Relaxed structures from a DFT study of these cases:
- solid Zr(C5H5)2(CH6B)2 (CH6B has SMILES [BH3-]C); molecular crystal, 4 formula units per primitive cell
- gaseous Zr(C5H5)2(CH6B)2 (CH6B has SMILES [BH3-]C); 4 formula units per primitive cell

They can include metastable forms, forms that only their symmetry keeps from distorting, and reference structures, such as a clean host or a free molecule. Many lattices were held, and may come from another functional.

The crystal (Zr(C5H5)2(CH6B)2), relaxed in rev-vdW-DF2 with the lattice free:
{"group": "Pna2_1", "cell": {"a": 15.099, "b": 9.263, "c": 9.245}, "sites": [["B", "4a", 0.0215, 0.247, 0.0795], ["B", "4a", 0.2294, 0.0619, 0.8968], ["C", "4a", 0.002, 0.8562, 0.2392], ["C", "4a", 0.0257, 0.7065, 0.2408], ["C", "4a", 0.0339, 0.3679, 0.6491], ["C", "4a", 0.0658, 0.2616, 0.237], ["C", "4a", 0.0719, 0.127, 0.6475], ["C", "4a", 0.0964, 0.2661, 0.5949], ["C", "4a", 0.1483, 0.5443, 0.8957], ["C", "4a", 0.1862, 0.9039, 0.8855], ["C", "4a", 0.1906, 0.4775, 0.0165], ["C", "4a", 0.1978, 0.5092, 0.7696], ["C", "4a", 0.233, 0.915, 0.3106], ["C", "4a", 0.237, 0.8965, 0.4643], ["H", "4a", 0.0333, 0.4831, 0.6265], ["H", "4a", 0.0342, 0.3591, 0.0019], ["H", "4a", 0.0352, 0.9418, 0.2989], ["H", "4a", 0.0366, 0.1828, 0.313], ["H", "4a", 0.0532, 0.1444, 0.0067], ["H", "4a", 0.0546, 0.3687, 0.2868], ["H", "4a", 0.0588, 0.7667, 0.5765], ["H", "4a", 0.0801, 0.6588, 0.3018], ["H", "4a", 0.0907, 0.6149, 0.9002], ["H", "4a", 0.1057, 0.026, 0.6243], ["H", "4a", 0.1136, 0.9032, 0.8706], ["H", "4a", 0.1381, 0.2431, 0.2388], ["H", "4a", 0.1507, 0.2894, 0.521], ["H", "4a", 0.1691, 0.4841, 0.1287], ["H", "4a", 0.1842, 0.5461, 0.6601], ["H", "4a", 0.1844, 0.867, 0.2381], ["H", "4a", 0.1907, 0.566, 0.4182], ["H", "4a", 0.1923, 0.8298, 0.5281], ["H", "4a", 0.1949, 0.1362, 0.9962], ["H", "4a", 0.1991, 0.8408, 0.9849], ["H", "4a", 0.2147, 0.8398, 0.796], ["H", "4a", 0.2188, 0.136, 0.7817], ["Zr", "4a", 0.125, 0.2803, 0.8583]]}

A free molecule (2 B, 12 C, 22 H and 1 Zr atoms), relaxed in rev-vdW-DF2:
37
pbc="F F F"
H 0.864 2.903 2.745
H 1.571 1.294 2.559
H 0.33 1.59 3.797
H 2.161 2.809 -2.037
H 0.426 2.477 -2.092
H 1.497 1.86 -3.369
H 0.747 -1.051 2.932
H 2.756 -0.854 1.147
H -1.152 -2.649 1.878
H 2.119 -2.345 -1.001
H -0.283 -3.487 -0.548
H -3.219 0.267 0.743
H -2.745 -2.231 -0.161
H -2.144 2.009 -1.004
H -1.322 -2.022 -2.457
H -0.986 0.601 -2.988
H -1.59 2.138 1.856
H 2.838 0.217 -1.564
H -0.203 1.683 0.52
H -0.931 0.286 1.767
H 1.544 0.848 -0.207
H 0.941 -0.268 -1.765
C 0.625 1.825 2.759
C 1.418 2.03 -2.281
C 0.798 -1.55 1.968
C 1.848 -1.44 1.034
C -0.217 -2.37 1.397
C 1.507 -2.228 -0.11
C 0.248 -2.821 0.128
C -2.687 0 -0.166
C -2.434 -1.306 -0.64
C -2.121 0.926 -1.098
C -1.673 -1.197 -1.84
C -1.52 0.187 -2.137
B -0.558 1.51 1.722
B 1.725 0.694 -1.449
Zr -0.177 -0.335 -0.042
